Relaxed point defects in Na3AuGa4Si8O24 (P2)

Each is one defect in a periodic cell, named by the atoms that it adds and removes. Nearby atoms may have rearranged, and its site needn't be the most stable one. Unless it was free, the lattice is the bulk crystal's, which may come from another functional.

Si in place of one Na atom (Au2Ga8Na5O48Si17, charge +2, atomic moments summing to 0.6 μB), loosely relaxed in r2SCAN:
80
Lattice="-2.9289 0 -9.1439 5.2969 -8.7622 0.0043 -5.2969 -8.7622 -0.0043" pbc="T T T"
Ga -5.51 -10.558 -9.111
Na -0.2 -5.288 -9.092
O -4.526 -3.286 -8.202
O -4.656 -12.065 -8.126
O -1.955 -10.658 -8.133
O 0.788 -9.196 -8.077
O -2.099 -1.665 -8.138
O -4.915 -9.236 -7.904
O -2.194 -13.424 -7.848
O -1.106 -7.265 -7.824
O -6.428 -7.026 -7.795
O -3.764 -6.941 -7.848
O 1.472 -6.705 -7.801
O -2.13 -4.863 -7.824
Si -5.07 -7.769 -7.27
Si 0.357 -7.77 -7.285
Si -2.399 -14.896 -7.249
Si -2.368 -6.354 -7.243
Si 0.727 -12.168 -6.529
Si -4.659 -12.126 -6.48
Si -1.976 -10.601 -6.487
Si -2.009 -1.684 -6.437
O -0.582 -2.344 -6.052
O -3.273 -11.454 -5.961
O -0.536 -11.239 -6.036
O -4.669 -4.888 -5.956
O -3.259 -2.609 -5.977
O -2.158 -9.163 -5.847
O 3.092 -9.01 -5.814
O 0.412 -4.8 -5.777
O 0.284 -7.747 -5.658
O -2.46 -15.062 -5.608
O -5.067 -7.651 -5.634
O -2.431 -6.523 -5.621
Na -4.131 -9.585 -4.653
Ga -1.463 -16.533 -4.574
Au -1.465 -13.084 -4.578
Ga -1.465 -7.94 -4.575
Ga -4.09 -6.168 -4.608
Au -1.462 -4.393 -4.575
Na 1.204 -9.585 -4.495
Ga 1.164 -6.17 -4.542
O -0.465 -15.062 -3.541
O -3.212 -7.745 -3.491
O 2.14 -7.653 -3.516
O -0.494 -6.526 -3.529
O -3.336 -4.801 -3.372
O -0.777 -9.166 -3.304
O -6.018 -9.01 -3.333
O 0.35 -11.453 -3.187
O 1.739 -4.893 -3.189
O 0.336 -2.609 -3.173
O -2.385 -11.252 -3.115
O -2.34 -2.346 -3.098
Si 1.736 -12.127 -2.669
Si -0.949 -10.604 -2.663
Si -0.914 -1.684 -2.712
Si -3.653 -12.172 -2.619
Si -0.528 -14.894 -1.9
Si -3.284 -7.769 -1.864
Si 2.145 -7.769 -1.88
Si -0.558 -6.354 -1.907
O 3.501 -7.023 -1.355
O -0.732 -13.423 -1.3
O -1.821 -7.265 -1.326
O 0.838 -6.944 -1.302
O -4.399 -6.705 -1.348
O -0.797 -4.864 -1.325
O 1.995 -9.237 -1.248
O -3.714 -9.196 -1.074
O 1.731 -12.064 -1.023
O -0.969 -10.658 -1.017
O -0.823 -1.668 -1.012
O 1.6 -3.287 -0.946
Na -2.727 -5.288 -0.054
Ga 0.002 -12.247 -0.002
Ga 2.587 -10.557 -0.037
Na 0.006 -8.757 -0.005
Ga 0.001 -3.857 -0.003
Si 0.003 -0.542 -0.004

Si in place of one Ga atom (Au2Ga7Na6O48Si17, charge +1), loosely relaxed in r2SCAN:
80
Lattice="-2.9289 0 -9.1439 5.2969 -8.7622 0.0043 -5.2969 -8.7622 -0.0043" pbc="T T T"
O -4.631 -12.072 -8.164
O 0.676 -12.035 -8.155
O -1.988 -10.687 -8.157
O -1.978 -1.867 -8.102
O 0.377 -9.237 -7.897
O -2.288 -4.725 -7.868
O -2.236 -13.524 -7.844
O -4.888 -9.288 -7.813
O -6.418 -7.102 -7.846
O -1.124 -7.03 -7.799
O -3.793 -6.944 -7.755
O 1.543 -6.947 -7.801
Si 0.231 -7.782 -7.259
Si -2.393 -15.001 -7.25
Si -5.084 -7.817 -7.24
Si -2.427 -6.189 -7.246
Si -4.585 -12.178 -6.531
Si 0.675 -12.12 -6.515
Si -1.984 -10.539 -6.526
Si -1.956 -1.792 -6.464
O -3.293 -11.36 -5.972
O -0.59 -11.212 -5.981
O 0.703 -4.923 -5.981
O -3.299 -2.579 -5.956
O -0.603 -2.574 -5.958
O -2.148 -9.078 -5.898
O -4.777 -4.838 -5.883
O 3.241 -9.108 -5.714
O -2.34 -15.325 -5.601
O -5.216 -7.698 -5.576
O 0.252 -7.674 -5.616
O -2.458 -6.362 -5.607
Si -1.46 -16.661 -4.594
Au -1.474 -13.108 -4.596
Na -4.062 -9.607 -4.589
Na 1.151 -9.618 -4.576
Ga -1.464 -7.868 -4.592
Ga -4.131 -6.136 -4.574
Ga 1.212 -6.142 -4.612
Au -1.448 -4.376 -4.583
O -0.576 -15.302 -3.583
O -3.177 -7.669 -3.561
O 2.291 -7.689 -3.602
O -0.467 -6.348 -3.578
O -6.156 -9.076 -3.447
O -3.441 -13.573 -3.329
O -0.766 -9.063 -3.276
O 0.333 -11.378 -3.216
O -2.368 -11.161 -3.201
O -3.573 -4.888 -3.246
O 0.347 -2.572 -3.231
O -2.363 -2.492 -3.226
Si 1.655 -12.154 -2.665
Si -3.614 -12.098 -2.677
Si -0.956 -10.527 -2.658
Si -0.985 -1.768 -2.715
Si -0.532 -14.993 -1.934
Si -3.155 -7.772 -1.919
Si 2.159 -7.808 -1.937
Si -0.499 -6.178 -1.936
O -1.795 -7.027 -1.383
O -4.458 -6.918 -1.384
O 0.877 -6.916 -1.432
O -0.696 -13.515 -1.348
O 1.948 -9.271 -1.349
O -3.311 -9.22 -1.268
O 3.5 -7.101 -1.336
O -0.648 -4.713 -1.324
O -0.958 -1.86 -1.079
O 1.696 -12.068 -1.03
O -3.613 -12.027 -1.036
O -0.947 -10.68 -1.027
Na -0.004 -17.501 -0.019
Ga -0.001 -12.26 -0.023
Ga -2.638 -10.504 -0.007
Ga 2.633 -10.506 -0.031
Na 0.002 -8.749 -0.016
Na -2.635 -5.225 -0.011
Na 2.629 -5.224 -0.036
Ga -0.002 -3.443 -0.021

Au in place of one O atom (Au3Ga8Na6O47Si16, charge +1), loosely relaxed in r2SCAN:
80
Lattice="-2.9289 0 -9.1439 5.2969 -8.7622 0.0043 -5.2969 -8.7622 -0.0043" pbc="T T T"
Ga -5.551 -10.444 -9.087
Na -2.892 -8.75 -9.079
Ga -2.912 -3.456 -9.127
Na -0.207 -5.22 -8.969
O 0.672 -12.083 -8.135
O -4.627 -12.012 -8.141
O -1.989 -10.714 -8.123
O -1.987 -1.891 -8.089
O -2.269 -13.524 -7.893
O 0.387 -9.291 -7.914
O 1.49 -6.947 -7.857
O -2.216 -4.722 -7.851
O -4.836 -9.239 -7.814
O -6.428 -7.099 -7.839
O -1.16 -7.091 -7.832
O -3.797 -6.871 -7.826
Si -2.428 -15.001 -7.313
Si 0.205 -7.832 -7.323
Si -2.423 -6.192 -7.254
Si -5.055 -7.762 -7.249
Si 0.688 -12.161 -6.502
Si -4.626 -12.142 -6.516
Si -1.991 -10.573 -6.496
Si -1.984 -1.805 -6.464
O -0.581 -11.24 -5.968
O 0.524 -4.903 -6.013
O -3.289 -11.417 -5.937
O -2.164 -9.118 -5.868
O -4.755 -4.874 -5.896
O -3.283 -2.654 -5.934
O -0.586 -2.49 -5.932
O 3.144 -9.121 -5.817
O -2.477 -15.219 -5.683
O 0.198 -7.74 -5.677
O -5.068 -7.641 -5.614
O -2.44 -6.393 -5.62
Ga 1.059 -6.277 -4.845
Au -1.501 -13.05 -4.686
Ga -1.453 -16.631 -4.581
Na -4.15 -9.573 -4.635
Na 1.198 -9.628 -4.594
Ga -1.512 -7.897 -4.572
Ga -4.126 -6.143 -4.573
Au -1.456 -4.353 -4.535
O -0.494 -6.363 -3.579
O -0.498 -15.172 -3.51
O -3.183 -7.686 -3.529
O 2.146 -7.666 -3.521
O -6.12 -9.084 -3.255
O -0.651 -9.003 -3.27
O -3.524 -4.88 -3.251
O 0.324 -11.39 -3.2
O -2.372 -10.906 -3.192
O 0.353 -2.569 -3.213
O -2.364 -2.487 -3.197
Au 2.209 -5.227 -2.922
Si 1.659 -12.158 -2.656
Si -3.553 -11.83 -2.578
Si -0.894 -10.447 -2.635
Si -0.987 -1.784 -2.649
Si -0.514 -14.996 -1.875
Si 2.124 -7.88 -1.886
Si -3.172 -7.766 -1.889
Si -0.51 -6.205 -1.925
O -1.813 -7.024 -1.37
O 0.835 -6.978 -1.36
O -0.743 -13.53 -1.263
O 1.932 -9.333 -1.292
O 3.483 -7.128 -1.327
O -4.447 -6.902 -1.309
O -0.606 -4.738 -1.298
O -3.324 -9.204 -1.222
O 1.684 -12.09 -1.02
O -3.582 -11.889 -0.956
O -0.921 -10.645 -1.013
O -0.96 -1.947 -1.024
Ga -0.013 -12.229 -0.014
Ga 2.635 -10.579 -0.005
Na -2.631 -5.237 -0.01
Na -0.002 -0.032 -0.008

Au in place of one O atom (Au3Ga8Na6O47Si16, charge +3), loosely relaxed in r2SCAN:
80
Lattice="-2.9289 0 -9.1439 5.2969 -8.7622 0.0043 -5.2969 -8.7622 -0.0043" pbc="T T T"
Ga -5.613 -10.508 -9.12
Na -5.575 -5.273 -9.139
Ga -2.947 -3.46 -9.121
O -1.866 -10.601 -8.16
O -4.702 -12.13 -8.108
O 0.628 -12.042 -8.1
O -2.026 -1.914 -8.119
O -2.26 -13.519 -7.89
O -4.879 -9.285 -7.841
O -6.398 -7.083 -7.805
O 1.548 -6.953 -7.847
O -3.78 -6.917 -7.79
O -2.334 -4.664 -7.773
O -1.092 -6.889 -7.75
O 0.126 -9.141 -7.628
Si -2.388 -14.998 -7.274
Si -5.049 -7.816 -7.245
Si 0.237 -7.571 -7.152
Si -2.456 -6.152 -7.223
Si -1.151 -9.896 -6.874
Si -4.799 -12.269 -6.486
Si 0.7 -12.14 -6.461
Si -1.996 -1.812 -6.485
Au -2.662 -11.683 -5.907
O -0.402 -11.019 -5.932
O 3.058 -9.127 -5.865
O -2.092 -9.025 -5.909
O -3.206 -2.759 -5.911
O -0.579 -2.427 -5.929
O 0.308 -4.927 -5.752
O -2.507 -15.211 -5.653
O 0.297 -13.531 -5.703
O -5.087 -7.675 -5.598
O -2.503 -6.37 -5.59
O 0.233 -7.616 -5.53
Ga -1.5 -16.711 -4.597
Na -4.119 -9.563 -4.549
Na 1.228 -9.641 -4.461
Ga -1.448 -7.854 -4.465
Ga -4.13 -6.248 -4.543
Ga 1.193 -6.219 -4.502
Au -1.532 -4.491 -4.515
Au -1.456 -13.377 -4.404
O -0.493 -15.165 -3.481
O -3.149 -7.69 -3.496
O 2.154 -7.659 -3.499
O -0.442 -6.39 -3.44
O -3.3 -13.557 -3.335
O -6.069 -9.141 -3.315
O -3.449 -4.879 -3.341
O 0.266 -11.47 -3.212
O -2.415 -11.109 -3.16
O -0.734 -9.097 -3.222
O 0.288 -2.739 -3.217
O -2.414 -2.461 -3.183
Si 1.631 -12.182 -2.705
Si -0.978 -1.833 -2.692
Si -3.613 -12.093 -2.637
Si -0.97 -10.559 -2.625
Si 2.14 -7.821 -1.863
Si -0.517 -15.034 -1.827
Si -3.148 -7.805 -1.849
Si -0.493 -6.222 -1.805
O -0.78 -13.557 -1.289
O 1.913 -9.295 -1.298
O 3.536 -7.195 -1.29
O -1.768 -7.122 -1.293
O -4.406 -6.888 -1.307
O 0.912 -6.887 -1.276
O -3.36 -9.262 -1.243
O -0.687 -4.747 -1.235
O 1.62 -12.177 -1.059
O -0.962 -10.75 -0.986
O 1.671 -3.298 -1.007
O -0.981 -1.941 -1.04
Ga 2.569 -10.72 -0.254
Na -0.104 -8.769 -0.085
Na 2.519 -5.246 -0.108
Ga -0.106 -12.322 -0.035
Na 5.257 -8.782 -0.032

Au in place of one O atom (Au3Ga8Na6O47Si16, charge -1), loosely relaxed in r2SCAN:
80
Lattice="-2.9289 0 -9.1439 5.2969 -8.7622 0.0043 -5.2969 -8.7622 -0.0043" pbc="T T T"
Ga -2.945 -12.24 -9.131
Ga -0.298 -10.554 -9.1
Ga -5.56 -10.478 -9.074
Na 2.351 -8.792 -9.083
Na -0.277 -5.261 -9.075
Na -5.541 -5.223 -9.08
Ga -2.926 -3.443 -9.109
Na -2.842 -8.736 -8.982
O -4.61 -12.051 -8.106
O 0.657 -12.005 -8.119
O -2.001 -10.727 -8.098
O -1.984 -1.897 -8.07
O 0.327 -9.141 -8.007
O -2.099 -4.699 -7.998
O -2.277 -13.564 -7.91
O -4.873 -9.281 -7.781
O -6.442 -7.12 -7.796
O -3.768 -6.978 -7.834
O 1.447 -6.888 -7.829
O -1.239 -6.971 -7.713
Si -2.451 -15.018 -7.271
Si 0.116 -7.733 -7.298
Si -5.051 -7.792 -7.233
Si -2.596 -5.992 -7.134
Si -4.566 -12.165 -6.474
Si -1.938 -10.543 -6.459
Si 0.666 -12.199 -6.446
O -3.933 -5.024 -6.401
Si -1.965 -1.842 -6.441
O -0.398 -10.853 -6.048
O -3.197 -11.479 -5.915
O 0.573 -4.899 -5.911
O -3.26 -2.657 -5.891
O -0.534 -2.488 -5.923
O -2.285 -9.108 -5.844
O 3.168 -9.148 -5.819
O -2.533 -15.31 -5.651
O 0.181 -7.736 -5.642
O -5.078 -7.645 -5.591
O -2.381 -6.454 -5.505
Au -0.961 -13.334 -5.237
Na 1.117 -9.645 -4.67
Ga 1.065 -6.303 -4.714
Na -4.146 -9.611 -4.584
Ga -1.553 -7.91 -4.568
Ga -4.201 -6.063 -4.644
Au -1.513 -4.399 -4.612
Ga -1.474 -16.703 -4.548
O 2.122 -7.777 -3.503
O -3.219 -7.719 -3.478
O -0.459 -6.348 -3.516
O -0.605 -15.29 -3.407
O -0.799 -0.427 -3.286
Au -2.647 -13.858 -3.196
O 0.328 -11.358 -3.161
O -2.394 -10.924 -3.176
O -0.701 -9.001 -3.247
O -3.616 -4.915 -3.219
O 0.339 -2.689 -3.198
O -2.35 -2.586 -3.17
Si 1.624 -12.186 -2.633
Si -3.542 -11.926 -2.586
Si -0.923 -10.455 -2.624
Si -0.98 -1.866 -2.642
Si 2.092 -7.896 -1.866
Si -3.173 -7.775 -1.857
Si -0.496 -6.201 -1.879
Si -0.545 -15.073 -1.79
O 1.89 -9.365 -1.289
O 3.462 -7.208 -1.251
O -1.824 -7.005 -1.343
O 0.834 -6.983 -1.323
O -0.63 -4.727 -1.281
O -0.749 -13.574 -1.246
O -3.316 -9.205 -1.174
O -4.46 -6.939 -1.243
O 1.663 -12.119 -1
O -3.586 -11.897 -0.967
O -0.941 -10.668 -0.997
O -0.954 -1.941 -1.016

Au in place of one O atom (Au3Ga8Na6O47Si16, charge -3), loosely relaxed in r2SCAN:
80
Lattice="-2.9289 0 -9.1439 5.2969 -8.7622 0.0043 -5.2969 -8.7622 -0.0043" pbc="T T T"
Ga -2.964 -12.216 -9.143
Ga -0.312 -10.595 -9.087
Na -5.535 -5.248 -9.062
Ga -2.941 -3.454 -9.121
Ga -5.572 -10.473 -9.046
Na 2.368 -8.76 -9.001
Na -0.24 -5.233 -9.011
Na -2.842 -8.702 -8.855
O -2.194 -13.567 -8.136
O -4.652 -11.953 -8.102
O 0.667 -12.028 -8.077
O -2.002 -10.751 -8.055
O -2.146 -4.747 -8.051
O -2.016 -1.894 -8.072
O 0.29 -9.187 -7.981
O -4.926 -9.112 -7.919
O 1.475 -7.003 -7.842
O -3.842 -6.864 -7.8
O -6.547 -6.991 -7.671
O -1.254 -6.986 -7.694
Si 0.115 -7.761 -7.302
Si -2.64 -14.794 -7.158
Si -5.155 -7.685 -7.232
Si -2.608 -5.984 -7.081
O -4.017 -13.789 -6.503
Si -4.647 -12.185 -6.432
Si 0.691 -12.19 -6.391
Si -1.949 -10.597 -6.407
Si -1.954 -1.756 -6.438
O -3.824 -4.956 -6.253
O -0.387 -10.863 -5.999
O -5.701 -10.846 -6.032
O -3.238 -11.471 -5.871
O -3.22 -2.623 -5.873
O -2.264 -9.148 -5.81
O 3.048 -9.076 -5.834
O -5.105 -7.654 -5.578
O 0.158 -7.719 -5.645
O -2.566 -15.317 -5.525
O -2.466 -6.589 -5.494
Au -0.981 -13.404 -5.283
Au -1.029 -4.484 -5.118
Ga 0.809 -6.076 -4.893
Na -4.196 -9.61 -4.637
Na 1.131 -9.595 -4.636
Ga -4.16 -6.129 -4.586
Ga -1.535 -16.681 -4.543
Ga -1.556 -7.946 -4.519
O -0.563 -15.284 -3.398
O -3.242 -7.774 -3.436
O 2.142 -7.809 -3.416
O -0.564 -6.508 -3.442
Au -2.854 -13.968 -3.278
O -0.688 -9.082 -3.258
O -0.809 -0.417 -3.287
O 0.377 -11.414 -3.173
O -2.335 -11.026 -3.159
O -3.525 -4.936 -3.24
O -2.298 -2.599 -3.193
O 0.39 -2.636 -3.16
Si 1.707 -12.214 -2.658
Si -3.522 -11.978 -2.576
Si -0.879 -10.527 -2.625
Si -0.96 -1.862 -2.647
Si -0.567 -15.052 -1.786
Si 2.073 -7.898 -1.81
Si -3.219 -7.813 -1.82
Si -0.55 -6.26 -1.843
O -0.787 -13.544 -1.286
O -1.872 -7.065 -1.267
O 0.793 -7.009 -1.26
O -0.677 -4.761 -1.292
O 1.874 -9.359 -1.214
O -3.382 -9.262 -1.186
O 3.438 -7.169 -1.218
O -4.493 -6.95 -1.23
O 1.698 -12.098 -1.024
O -3.581 -11.939 -0.955
O -0.91 -10.67 -0.996
O -0.962 -1.952 -1.011

Au in place of one O atom (Au3Ga8Na6O47Si16, charge +2, atomic moments summing to 0.9 μB), loosely relaxed in r2SCAN:
80
Lattice="-2.9289 0 -9.1439 5.2969 -8.7622 0.0043 -5.2969 -8.7622 -0.0043" pbc="T T T"
Ga -5.596 -10.518 -9.109
Na -5.584 -5.269 -9.137
Ga -2.948 -3.464 -9.115
O -1.871 -10.608 -8.186
O -4.712 -12.132 -8.134
O 0.63 -12.046 -8.107
O -2.027 -1.909 -8.123
O -2.267 -13.547 -7.913
O -4.872 -9.281 -7.836
O -6.386 -7.085 -7.802
O 1.565 -7.014 -7.839
O -3.762 -6.92 -7.785
O -1.088 -6.904 -7.75
O -2.324 -4.672 -7.78
O 0.105 -9.172 -7.618
Si -2.389 -15.009 -7.277
Si -5.036 -7.812 -7.237
Si -2.44 -6.153 -7.203
Si 0.235 -7.6 -7.145
Si -1.188 -9.936 -6.868
Si -4.771 -12.312 -6.504
Si 0.692 -12.148 -6.468
Si -1.995 -1.82 -6.489
O -0.601 -2.494 -5.953
O -0.428 -11.051 -5.93
O 3.096 -9.132 -5.86
O -2.076 -9.005 -5.917
O 0.357 -5.046 -5.929
O -3.235 -2.722 -5.921
Au -2.762 -11.624 -5.774
O -2.487 -15.202 -5.652
O 0.353 -13.561 -5.747
O -5.075 -7.673 -5.594
O -2.484 -6.362 -5.576
O 0.252 -7.65 -5.524
Ga -1.5 -16.683 -4.595
Na 1.23 -9.635 -4.471
Na -4.145 -9.538 -4.541
Ga -1.449 -7.836 -4.476
Ga -4.111 -6.225 -4.546
Ga 1.171 -6.184 -4.541
Au -1.475 -4.363 -4.481
Au -1.442 -13.366 -4.407
O -0.494 -15.179 -3.489
O -3.153 -7.697 -3.493
O 2.142 -7.644 -3.513
O -0.463 -6.38 -3.461
O -3.367 -13.573 -3.313
O -6.1 -9.131 -3.308
O -3.515 -4.924 -3.267
O 0.281 -11.46 -3.209
O -0.746 -9.098 -3.228
O 0.306 -2.681 -3.193
O -2.419 -2.471 -3.168
O -2.391 -11.143 -3.126
Si 1.625 -12.208 -2.694
Si -0.987 -1.821 -2.679
Si -3.62 -12.104 -2.63
Si -0.956 -10.557 -2.615
Si 2.134 -7.798 -1.88
Si -0.512 -15.02 -1.84
Si -3.147 -7.806 -1.85
Si -0.502 -6.207 -1.83
O -0.761 -13.543 -1.293
O 1.917 -9.272 -1.309
O 3.525 -7.165 -1.299
O -1.772 -7.108 -1.298
O -4.42 -6.911 -1.3
O 0.898 -6.875 -1.289
O -3.342 -9.263 -1.236
O -0.695 -4.735 -1.246
O 1.629 -12.166 -1.051
O -0.942 -10.735 -0.978
O 1.663 -3.3 -0.999
O -0.989 -1.926 -1.03
Ga 2.561 -10.698 -0.252
Na -0.091 -8.745 -0.081
Na 2.528 -5.245 -0.104
Ga -0.094 -12.309 -0.008
Na -0.024 -0.026 -0.038

Au in place of one O atom (Au3Ga8Na6O47Si16, charge -2, atomic moments summing to 0.8 μB), loosely relaxed in r2SCAN:
80
Lattice="-2.9289 0 -9.1439 5.2969 -8.7622 0.0043 -5.2969 -8.7622 -0.0043" pbc="T T T"
Ga -0.288 -10.562 -9.076
Ga -5.556 -10.452 -9.066
Na 2.347 -8.796 -9.077
Na -5.535 -5.219 -9.066
Na -0.257 -5.229 -9.074
Ga -2.924 -3.441 -9.098
Na -2.816 -8.735 -8.946
O -4.595 -11.986 -8.155
O 0.656 -12.015 -8.095
O -1.996 -10.747 -8.079
O 0.342 -9.162 -7.98
O -2.099 -4.704 -7.993
O -1.995 -1.896 -8.039
O -2.267 -13.576 -7.93
O 1.467 -6.926 -7.875
O -4.859 -9.286 -7.757
O -6.424 -7.135 -7.848
O -3.768 -6.977 -7.846
O -1.243 -6.988 -7.744
Si -2.438 -15.039 -7.305
Si 0.122 -7.732 -7.317
Si -5.05 -7.789 -7.234
Si -2.598 -6 -7.134
Si -4.571 -12.182 -6.538
Si 0.643 -12.224 -6.414
Si -1.945 -10.566 -6.438
O -3.939 -5.039 -6.392
Si -1.976 -1.878 -6.415
O 0.561 -4.965 -6.189
O -0.402 -10.855 -6.03
O -3.221 -11.502 -5.92
O -3.273 -2.683 -5.861
O -0.553 -2.567 -5.917
O -2.294 -9.132 -5.822
O -2.081 -0.429 -5.79
O -2.491 -15.369 -5.712
O 0.166 -7.724 -5.665
O -5.075 -7.639 -5.599
O -2.394 -6.481 -5.526
Au -0.989 -13.347 -5.182
Ga 1.011 -6.226 -4.802
Na 1.12 -9.617 -4.699
Na -4.15 -9.616 -4.583
Ga -1.557 -7.906 -4.559
Ga -4.184 -6.077 -4.634
Ga -1.485 -16.696 -4.525
Au -1.377 -4.411 -4.527
O 2.169 -7.953 -3.485
O -3.235 -7.72 -3.465
O -0.64 -6.369 -3.509
O -0.576 -15.274 -3.421
O -6.021 -9.166 -3.264
O -0.659 -8.977 -3.258
O -3.574 -4.876 -3.254
Au -2.843 -13.879 -3.24
O 0.347 -11.339 -3.158
O -2.39 -10.828 -3.163
O 0.379 -2.662 -3.153
O -2.329 -2.527 -3.157
Si 1.656 -12.156 -2.646
Si -0.898 -10.421 -2.627
Si -0.941 -1.839 -2.622
Si -3.478 -11.886 -2.541
Si 2.08 -7.918 -1.874
Si -0.547 -6.217 -1.882
Si -0.576 -15.033 -1.811
Si -3.21 -7.764 -1.842
O 0.792 -7.013 -1.377
O 3.422 -7.153 -1.272
O -1.867 -7.008 -1.298
O -4.499 -6.928 -1.252
O -0.64 -4.744 -1.26
O -0.715 -13.551 -1.222
O 1.887 -9.351 -1.205
O -3.347 -9.186 -1.141
O 1.689 -12.109 -1.008
O -0.918 -10.621 -1.003
O -0.95 -1.937 -0.994
O -3.592 -11.841 -0.92
Ga 0.004 -12.235 -0.002

Au in place of one O atom (Au3Ga8Na6O47Si16, charge -4, atomic moments summing to 0.8 μB), loosely relaxed in r2SCAN:
80
Lattice="-2.9289 0 -9.1439 5.2969 -8.7622 0.0043 -5.2969 -8.7622 -0.0043" pbc="T T T"
Ga -2.946 -12.218 -9.121
Ga -0.311 -10.591 -9.081
Ga -2.948 -3.447 -9.123
Ga -5.57 -10.469 -9.027
Na 2.372 -8.782 -8.994
Na -5.515 -5.242 -9.045
Na -0.237 -5.215 -9.032
Na -2.829 -8.692 -8.864
O -2.135 -13.55 -8.105
O 0.667 -12.016 -8.065
O -4.641 -11.943 -8.106
O -2.155 -4.766 -8.099
O -2.006 -10.743 -8.047
O 0.294 -9.19 -7.978
O -2.014 -1.9 -8.04
O -4.888 -9.123 -7.914
O 1.5 -7.034 -7.865
O -3.828 -6.865 -7.813
O -6.52 -7.013 -7.742
O -1.243 -6.985 -7.708
Si 0.126 -7.759 -7.307
Si -2.619 -14.811 -7.188
Si -5.14 -7.689 -7.25
Si -2.6 -5.977 -7.089
O -4.023 -13.817 -6.588
Si -4.654 -12.219 -6.44
Si 0.683 -12.19 -6.372
Si -1.961 -10.604 -6.396
Si -1.941 -1.772 -6.409
O -3.813 -4.95 -6.276
O -0.399 -10.857 -6
O -5.676 -10.835 -6.022
O -3.231 -11.51 -5.871
O -3.237 -2.609 -5.852
O -2.28 -9.163 -5.784
O 3.06 -9.086 -5.823
O 0.15 -7.724 -5.657
O -2.455 -15.313 -5.598
O -5.097 -7.655 -5.597
O -2.496 -6.614 -5.51
Au -0.958 -13.404 -5.225
Au -1.056 -4.517 -5.187
Ga 0.826 -6.063 -4.904
Na 1.119 -9.581 -4.658
Na -4.197 -9.627 -4.631
Ga -4.168 -6.123 -4.589
Ga -1.525 -16.675 -4.549
Ga -1.568 -7.935 -4.503
O -0.562 -15.29 -3.4
O 2.17 -7.9 -3.427
O -3.267 -7.79 -3.422
O -0.759 -6.484 -3.436
Au -2.944 -13.967 -3.271
O -6.071 -9.191 -3.3
O -0.656 -9.06 -3.252
O 0.392 -11.394 -3.158
O -3.531 -4.929 -3.234
O -2.281 -2.601 -3.184
O -2.337 -10.951 -3.146
O 0.416 -2.654 -3.136
Si 1.718 -12.207 -2.652
Si -0.864 -10.501 -2.616
Si -0.932 -1.869 -2.648
Si -3.47 -11.964 -2.538
Si -0.614 -6.258 -1.858
Si -0.596 -15.034 -1.794
Si 2.052 -7.901 -1.832
Si -3.249 -7.812 -1.805
O 0.747 -7.022 -1.323
O -0.708 -4.761 -1.286
O -0.732 -13.545 -1.224
O -3.398 -9.255 -1.154
O 1.864 -9.344 -1.184
O -1.915 -7.065 -1.223
O 3.399 -7.142 -1.228
O -4.535 -6.966 -1.235
O 1.715 -12.086 -1.018
O -0.898 -10.655 -0.99
O -0.958 -1.945 -1.008
O -3.588 -11.889 -0.919

Au in place of one Na atom (Au3Ga8Na5O48Si16, charge +1, atomic moments summing to 1 μB), loosely relaxed in r2SCAN:
80
Lattice="-2.9289 0 -9.1439 5.2969 -8.7622 0.0043 -5.2969 -8.7622 -0.0043" pbc="T T T"
Ga -5.574 -10.555 -9.124
Na -0.268 -5.236 -9.134
O -4.617 -12.081 -8.103
O 0.672 -12.074 -8.108
O -1.952 -10.667 -8.129
O -1.928 -2.081 -8.087
O 0.534 -9.175 -7.96
O -4.919 -9.257 -7.879
O -2.238 -4.793 -7.865
O -2.211 -13.455 -7.845
O -1.178 -7.16 -7.814
O -6.438 -7.036 -7.801
O -3.822 -6.917 -7.826
O 1.415 -6.712 -7.789
Si -2.425 -14.928 -7.262
Si -5.094 -7.797 -7.26
Si 0.242 -7.736 -7.262
Si -2.439 -6.258 -7.27
Si -4.615 -12.126 -6.466
Si 0.674 -12.124 -6.473
Si -1.97 -10.553 -6.489
Si -1.96 -1.827 -6.465
O -0.528 -11.124 -5.967
O -3.23 -11.452 -5.943
O -2.191 -9.105 -5.86
O 3.123 -9.121 -5.87
O -3.244 -2.699 -5.925
O -0.529 -2.4 -5.914
O 0.425 -13.573 -5.789
O 0.433 -4.808 -5.76
O -2.473 -15.171 -5.635
O -5.082 -7.678 -5.62
O 0.232 -7.682 -5.627
O -2.477 -6.422 -5.633
Ga -1.463 -16.666 -4.575
Au -1.462 -13.175 -4.575
Na -4.119 -9.616 -4.579
Na 1.195 -9.617 -4.569
Ga -1.462 -7.905 -4.574
Ga -4.125 -6.188 -4.587
Ga 1.2 -6.188 -4.562
Au -1.464 -4.454 -4.578
O -0.452 -15.17 -3.514
O -3.157 -7.681 -3.523
O 2.156 -7.677 -3.528
O -0.447 -6.424 -3.516
O -3.35 -13.573 -3.361
O -3.357 -4.809 -3.388
O -6.05 -9.122 -3.28
O -0.736 -9.105 -3.288
O 0.304 -11.453 -3.206
O -2.398 -11.126 -3.182
O 0.317 -2.701 -3.225
O -2.397 -2.4 -3.235
Si -3.6 -12.125 -2.677
Si 1.689 -12.127 -2.683
Si -0.956 -10.554 -2.66
Si -0.966 -1.827 -2.685
Si -0.5 -14.928 -1.887
Si 2.168 -7.797 -1.889
Si -3.167 -7.736 -1.888
Si -0.486 -6.257 -1.879
O -4.339 -6.711 -1.36
O -0.715 -13.456 -1.302
O 1.993 -9.257 -1.27
O -1.746 -7.161 -1.335
O 3.513 -7.037 -1.348
O 0.898 -6.913 -1.323
O -0.691 -4.793 -1.285
O -3.459 -9.175 -1.19
O -0.997 -2.08 -1.062
O -3.598 -12.075 -1.042
O 1.691 -12.081 -1.046
O -0.974 -10.668 -1.02
Ga 0.002 -12.237 -0.002
Ga 2.647 -10.554 -0.025
Na 0.002 -8.758 -0.004
Na -2.657 -5.236 -0.016
Ga 0.001 -3.549 -0.003
Au 0.002 -0.081 -0.005
